Relaxed structures from a DFT study of an ordered monolayer of the aminosilane C16H21NSi (O-H* + R-SiMe2(NMe2) → O-SiMe2R* + HNMe2, R = biphenyl-4-yl) on α-quartz SiO2(0001) with 9.7 geminal silanols per nm²

They can include metastable forms, forms that only their symmetry keeps from distorting, and reference structures, such as a clean host or a free molecule. Many lattices were held, and may come from another functional. Learned potentials proposed many of the starting structures, and made any amorphous part.

A slab (28 C, 48 H, 60 O and 27 Si atoms), relaxed in rev-vdW-DF2 with the first 40 atoms held:
163
Lattice="6.4392 -11.153 0 8.2789 1.5933 0 0 0 42" pbc="T T F"
H 6.443 -10.45 1.009
O 6.738 -9.525 1
H 10.122 -7.263 1.009
O 10.417 -6.338 1
H 5.523 -5.67 1.009
O 5.818 -4.745 1
H 9.203 -2.483 1.009
O 9.497 -1.558 1
H 4.603 -0.89 1.009
O 4.898 0.035 1
H 8.474 -9.554 1.192
H 12.153 -6.367 1.192
H 7.554 -4.774 1.192
H 2.955 -3.181 1.192
H 6.634 0.006 1.192
O 9.381 -9.286 1.441
O 4.781 -7.693 1.441
O 8.461 -4.506 1.441
O 3.861 -2.913 1.441
O 7.541 0.274 1.441
Si 10.546 -10.185 2.098
Si 5.946 -8.591 2.098
Si 9.626 -5.405 2.098
Si 5.026 -3.812 2.098
Si 8.706 -0.625 2.098
O 11.517 -9.046 2.697
O 6.917 -7.453 2.697
O 10.597 -4.266 2.697
O 5.997 -2.673 2.697
O 1.398 -1.08 2.697
O 5.57 -9.615 3.291
O 9.25 -6.429 3.291
O 4.65 -4.835 3.291
O 8.33 -1.649 3.291
O 3.73 -0.056 3.291
Si 12.584 -8.82 3.89
Si 7.984 -7.227 3.89
Si 3.385 -5.634 3.89
Si 7.064 -2.447 3.89
Si 2.465 -0.854 3.89
O 8.482 -8.659 4.47
O 12.128 -5.471 4.504
O 7.563 -3.863 4.516
O 2.949 -2.287 4.485
O 6.634 0.911 4.5
O 11.878 -7.994 5.114
O 7.307 -6.408 5.118
O 10.959 -3.229 5.108
O 6.353 -1.61 5.101
O 1.803 -0.028 5.128
Si 8.195 -9.667 5.714
Si 11.829 -6.492 5.739
Si 7.255 -4.906 5.731
Si 2.625 -3.317 5.703
Si 6.327 -0.111 5.731
O 5.753 -4.709 6.328
O 9.419 -1.52 6.328
O 6.713 -9.458 6.353
O 10.382 -6.259 6.448
O 4.879 0.156 6.425
O 9.311 -9.378 6.869
O 4.687 -7.854 6.883
O 8.346 -4.685 6.925
O 3.726 -3.103 6.884
O 7.455 0.116 6.885
Si 6.02 -8.535 7.502
Si 5.06 -3.799 7.487
Si 8.76 -0.614 7.512
Si 10.613 -10.058 7.561
Si 9.65 -5.374 7.615
O 7.068 -7.411 8.014
O 6.119 -2.666 7.962
O 1.588 -1.131 8.014
O 11.666 -8.961 8.147
O 10.687 -4.254 8.184
O 5.641 -9.405 8.827
O 4.683 -4.69 8.8
O 8.349 -1.513 8.806
O 9.229 -6.263 8.916
O 3.704 0.232 8.855
Si 7.058 -2.397 9.274
Si 2.499 -0.756 9.313
Si 12.727 -8.77 9.378
Si 7.941 -7.157 9.379
Si 3.418 -5.516 9.417
O 7.067 1.039 9.889
O 7.668 -3.69 10.006
O 3.352 -1.991 9.966
O 8.555 -8.455 10.119
H 2.98 -2.901 10.123
H 6.624 0.161 10.08
H 8.133 -9.342 10.236
O 4.116 -6.8 10.163
H 7.24 -4.571 10.178
H 5.168 -1.588 10.195
H 12.006 -6.1 10.312
O 6.147 -1.433 10.279
H 0.561 -0.217 10.342
H 6.031 -6.469 10.394
O 6.995 -6.247 10.395
O 1.524 0.025 10.387
O 2.665 -4.53 10.489
O 12.006 -8.026 10.654
H 9.939 -10.185 11.696
H 9.592 -5.245 11.736
H 8.632 -1.288 11.675
H 5.051 0.07 11.775
Si 10.44 -2.945 12.113
H 4.498 -2.726 12.116
C 10.9 -10.272 12.224
Si 11.794 -8.637 12.227
H 6.058 -8.555 12.32
H 8.324 -4.169 12.335
H 1.815 -2.045 12.273
C 9.484 -1.364 12.37
C 9.383 -4.436 12.452
H 9.799 -7.249 12.752
C 4.692 -3.483 12.881
C 6.197 -9.432 12.963
C 13.469 -8.818 13.054
C 10.821 -7.349 13.148
H 11.321 -6.371 13.083
C 3.746 -4.497 13.126
H 4.238 0.59 13.264
H 6.604 -2.621 13.35
H 9.07 -1.379 13.391
H 8.175 -8.802 13.54
H 9.529 -4.826 13.469
C 5.887 -3.41 13.593
C 7.395 -9.558 13.667
C 7.269 1.233 13.894
H 6.508 0.455 14.005
C 4.049 -5.429 14.133
H 10.763 -7.628 14.212
H 11.615 -4.625 14.381
C 7.628 -10.666 14.501
C 6.186 -4.352 14.595
C 8.458 1.112 14.609
H 2.596 -1.811 14.838
C 5.243 -5.361 14.852
C 2.468 0.317 15.223
C 3.07 -0.951 15.319
H 8.608 0.257 15.275
C 7.453 -4.281 15.354
H 7.542 -2.12 15.356
H 7.68 -6.426 15.522
H 5.436 -6.092 15.642
C 8.049 -3.043 15.651
C 9.57 -9.74 15.802
H 9.106 -8.751 15.753
C 8.109 -5.452 15.773
H 4.749 -2.109 16.014
C 4.294 -1.116 15.968
C 9.264 -2.977 16.335
C 10.795 -9.904 16.448
C 9.32 -5.386 16.461
C 4.942 -0.016 16.534
H 9.712 -2.005 16.557
C 9.904 -4.149 16.743
H 9.819 -6.309 16.77
H 11.297 -9.04 16.89
H 5.903 -0.143 17.04
H 10.857 -4.096 17.275

A slab (28 C, 48 H, 60 O and 27 Si atoms), relaxed in rev-vdW-DF2 with the first 40 atoms held:
163
Lattice="6.4392 -11.153 0 8.2789 1.5933 0 0 0 42" pbc="T T F"
H 6.443 -10.45 1.009
O 6.738 -9.525 1
H 10.122 -7.263 1.009
O 10.417 -6.338 1
H 5.523 -5.67 1.009
O 5.818 -4.745 1
H 9.203 -2.483 1.009
O 9.497 -1.558 1
H 4.603 -0.89 1.009
O 4.898 0.035 1
H 8.474 -9.554 1.192
H 12.153 -6.367 1.192
H 7.554 -4.774 1.192
H 2.955 -3.181 1.192
H 6.634 0.006 1.192
O 9.381 -9.286 1.441
O 4.781 -7.693 1.441
O 8.461 -4.506 1.441
O 3.861 -2.913 1.441
O 7.541 0.274 1.441
Si 10.546 -10.185 2.098
Si 5.946 -8.591 2.098
Si 9.626 -5.405 2.098
Si 5.026 -3.812 2.098
Si 8.706 -0.625 2.098
O 11.517 -9.046 2.697
O 6.917 -7.453 2.697
O 10.597 -4.266 2.697
O 5.997 -2.673 2.697
O 1.398 -1.08 2.697
O 5.57 -9.615 3.291
O 9.25 -6.429 3.291
O 4.65 -4.835 3.291
O 8.33 -1.649 3.291
O 3.73 -0.056 3.291
Si 12.584 -8.82 3.89
Si 7.984 -7.227 3.89
Si 3.385 -5.634 3.89
Si 7.064 -2.447 3.89
Si 2.465 -0.854 3.89
O 8.481 -8.642 4.51
O 12.151 -5.479 4.459
O 7.53 -3.883 4.488
O 2.963 -2.27 4.517
O 6.63 0.902 4.495
O 11.912 -7.998 5.125
O 7.268 -6.399 5.109
O 10.997 -3.219 5.123
O 6.373 -1.639 5.117
O 1.757 -0.019 5.102
Si 8.17 -9.675 5.733
Si 11.865 -6.483 5.706
Si 7.223 -4.894 5.727
Si 2.662 -3.309 5.739
Si 6.315 -0.133 5.712
O 9.441 -1.522 6.342
O 4.826 0.055 6.334
O 6.713 -9.418 6.41
O 10.387 -6.274 6.356
O 5.789 -4.633 6.45
O 4.711 -7.782 6.848
O 9.294 -9.465 6.897
O 8.36 -4.658 6.867
O 3.752 -3.075 6.933
O 7.415 0.076 6.897
Si 10.602 -10.198 7.518
Si 6.011 -8.465 7.537
Si 9.691 -5.333 7.488
Si 8.747 -0.622 7.509
Si 5.056 -3.763 7.627
O 11.716 -9.119 8.006
O 10.722 -4.184 7.979
O 1.531 -1.098 8.01
O 7.084 -7.374 8.09
O 6.066 -2.644 8.247
O 5.541 -9.314 8.841
O 9.305 -6.185 8.825
O 8.364 -1.52 8.815
O 3.76 0.061 8.82
O 4.629 -4.679 8.907
Si 12.633 -8.729 9.296
Si 3.344 -5.587 9.337
Si 2.466 -0.804 9.32
Si 8.101 -7.151 9.351
Si 7.099 -2.32 9.466
O 8.89 -8.476 9.898
O 12.25 -5.345 9.954
O 7.068 1.218 9.968
H 8.461 -9.368 10.081
O 3.058 -2.087 10.099
H 6.721 0.3 10.118
H 10.66 -8.18 10.231
H 11.793 -6.195 10.162
O 7.785 -3.607 10.216
H 2.648 -2.983 10.21
H 7.416 -4.52 10.291
H 0.608 0.024 10.314
O 1.584 0.204 10.302
O 11.625 -7.977 10.37
H 9.74 -3.355 10.417
O 10.7 -3.121 10.407
O 7.308 -6.39 10.563
O 6.403 -1.315 10.558
H 5.876 -9.005 11.562
H 11.261 -10.026 11.74
H 5.144 -5.089 11.866
H 3.677 -0.25 11.86
H 7.513 -9.277 12.235
Si 6.89 -6.818 12.155
Si 6.008 -1.03 12.185
C 6.608 -8.657 12.308
H 9.671 -7.786 12.283
H 8.952 -1.787 12.349
C 4.602 0.185 12.265
H 4.467 -6.595 12.492
H 4.665 -3.078 12.534
C 5.322 -5.909 12.575
H 6.4 -3.369 12.855
C 9.595 -6.975 13.013
C 5.577 -2.651 12.978
C 8.791 -0.895 12.966
C 7.517 -0.3 13.032
C 8.366 -6.315 13.206
H 6.164 -8.836 13.302
H 4.403 0.435 13.321
H 11.677 -7.136 13.513
H 5.332 -5.494 13.593
H 2.582 -2.424 13.558
C 10.737 -6.62 13.727
C 1.597 -1.962 13.667
C 7.376 0.837 13.848
H 12.841 -9.826 13.937
H 5.41 -2.506 14.057
C 8.332 -5.294 14.171
H 7.396 -4.767 14.376
C 1.445 -0.823 14.48
C 0.172 -0.238 14.563
C 10.695 -5.597 14.692
H 8.392 -9.338 14.89
C 9.467 -4.944 14.901
H 6.463 -10.522 15.21
C 2.588 -0.232 15.209
C 9.143 -9.989 15.345
H 12.774 -7.198 15.432
C 11.908 -5.215 15.449
H 3.072 -4.726 15.643
C 4.637 -7.748 15.728
H 9.393 -4.162 15.661
H 3.522 -2.125 15.677
C 3.603 -1.037 15.755
C 3.827 -5.482 15.875
C 10.234 -9.419 16.001
H 10.305 -8.331 16.079
C 5.808 -7.374 16.387
C 4.699 -0.468 16.403
C 4.993 -5.109 16.542
C 4.799 0.92 16.53
H 6.582 -8.119 16.59
C 5.992 -6.051 16.797
H 5.481 -1.11 16.816
H 5.129 -4.07 16.856
H 12.098 -9.788 17.037
H 6.912 -5.758 17.307

A slab (28 C, 48 H, 60 O and 27 Si atoms), relaxed in rev-vdW-DF2 with the first 40 atoms held:
163
Lattice="6.4392 -11.153 0 8.2789 1.5933 0 0 0 42" pbc="T T F"
H 6.443 -10.45 1.009
O 6.738 -9.525 1
H 10.122 -7.263 1.009
O 10.417 -6.338 1
H 5.523 -5.67 1.009
O 5.818 -4.745 1
H 9.203 -2.483 1.009
O 9.497 -1.558 1
H 4.603 -0.89 1.009
O 4.898 0.035 1
H 8.474 -9.554 1.192
H 12.153 -6.367 1.192
H 7.554 -4.774 1.192
H 2.955 -3.181 1.192
H 6.634 0.006 1.192
O 9.381 -9.286 1.441
O 4.781 -7.693 1.441
O 8.461 -4.506 1.441
O 3.861 -2.913 1.441
O 7.541 0.274 1.441
Si 10.546 -10.185 2.098
Si 5.946 -8.591 2.098
Si 9.626 -5.405 2.098
Si 5.026 -3.812 2.098
Si 8.706 -0.625 2.098
O 11.517 -9.046 2.697
O 6.917 -7.453 2.697
O 10.597 -4.266 2.697
O 5.997 -2.673 2.697
O 1.398 -1.08 2.697
O 5.57 -9.615 3.291
O 9.25 -6.429 3.291
O 4.65 -4.835 3.291
O 8.33 -1.649 3.291
O 3.73 -0.056 3.291
Si 12.584 -8.82 3.89
Si 7.984 -7.227 3.89
Si 3.385 -5.634 3.89
Si 7.064 -2.447 3.89
Si 2.465 -0.854 3.89
O 8.477 -8.643 4.512
O 12.145 -5.479 4.464
O 7.531 -3.882 4.489
O 2.968 -2.27 4.513
O 6.633 0.901 4.49
O 11.915 -7.998 5.127
O 7.27 -6.398 5.11
O 10.996 -3.22 5.121
O 6.371 -1.637 5.115
O 1.759 -0.019 5.103
Si 8.172 -9.675 5.737
Si 11.867 -6.484 5.712
Si 7.228 -4.894 5.729
Si 2.662 -3.31 5.733
Si 6.317 -0.131 5.71
O 9.438 -1.521 6.325
O 4.831 0.067 6.335
O 6.716 -9.422 6.42
O 10.392 -6.285 6.372
O 5.791 -4.636 6.448
O 4.72 -7.778 6.847
O 9.298 -9.462 6.897
O 8.369 -4.657 6.866
O 3.748 -3.08 6.93
O 7.418 0.08 6.894
Si 10.607 -10.19 7.523
Si 6.016 -8.463 7.544
Si 9.694 -5.336 7.498
Si 8.751 -0.623 7.497
Si 5.055 -3.763 7.62
O 11.713 -9.11 8.025
O 10.737 -4.196 7.983
O 1.542 -1.105 7.994
O 7.094 -7.376 8.097
O 6.065 -2.636 8.225
O 5.536 -9.302 8.85
O 9.296 -6.17 8.843
O 8.372 -1.528 8.799
O 3.766 0.058 8.816
O 4.635 -4.672 8.908
Si 12.63 -8.716 9.315
Si 3.353 -5.583 9.344
Si 2.47 -0.808 9.307
Si 8.108 -7.157 9.363
Si 7.095 -2.312 9.444
O 8.913 -8.479 9.894
O 12.259 -5.326 9.99
O 7.074 1.231 9.978
H 8.483 -9.37 10.068
O 3.061 -2.088 10.093
H 6.729 0.311 10.124
H 11.811 -6.181 10.198
O 7.765 -3.602 10.207
H 2.646 -2.982 10.2
H 10.669 -8.173 10.298
H 7.385 -4.51 10.284
H 0.601 0.023 10.282
O 1.58 0.198 10.28
O 11.638 -7.961 10.397
H 9.74 -3.351 10.4
O 10.698 -3.108 10.397
O 6.402 -1.291 10.524
O 7.302 -6.429 10.589
H 5.805 -9.067 11.632
H 11.345 -10 11.907
H 3.709 -0.187 11.851
H 7.506 -9.426 12.05
H 5.121 -5.274 11.971
Si 6.953 -6.94 12.176
H 8.894 -1.953 12.181
Si 5.994 -1.094 12.162
C 6.648 -8.781 12.28
H 4.581 -3.109 12.261
C 4.635 0.17 12.324
H 6.29 -3.486 12.609
H 4.568 -6.768 12.723
C 5.399 -6.047 12.697
C 5.484 -2.761 12.788
C 8.782 -1.131 12.896
C 7.535 -0.498 13.056
H 9.275 -8.523 13.221
C 8.471 -6.505 13.202
H 6.344 -9.003 13.316
H 8.042 -4.382 13.386
H 4.413 0.309 13.397
C 9.417 -7.487 13.545
H 2.579 -2.825 13.453
C 8.735 -5.192 13.633
C 1.621 -2.329 13.63
H 5.486 -5.585 13.693
H 5.282 -2.739 13.87
C 7.462 0.553 13.987
H 6.51 1.067 14.155
C 10.55 -7.182 14.298
C 9.876 -4.877 14.369
H 11.239 -7.99 14.556
H 10.051 -3.833 14.641
C 1.535 -1.283 14.567
C 10.803 -5.87 14.737
C 8.573 0.948 14.729
H 13.143 -7.268 14.889
H 8.646 -9.91 15.322
C 2.713 -0.861 15.356
H 6.631 -11.001 15.472
C 4.879 -7.946 15.485
C 12.015 -5.533 15.524
H 3.52 -2.857 15.574
C 2.916 0.492 15.681
C 3.668 -1.796 15.793
H 6.936 -8.227 16.071
C 6.053 -7.586 16.144
C 3.806 -5.95 16.292
C 10.473 -10.256 16.411
H 11.204 -3.717 16.385
C 4.792 -1.391 16.513
H 10.611 -9.198 16.646
H 5.525 -2.135 16.836
C 4.981 -0.043 16.826
C 6.115 -6.396 16.873
C 4.979 -5.589 16.955
H 7.039 -6.105 17.377
H 5.861 0.274 17.389
H 5.001 -4.671 17.547
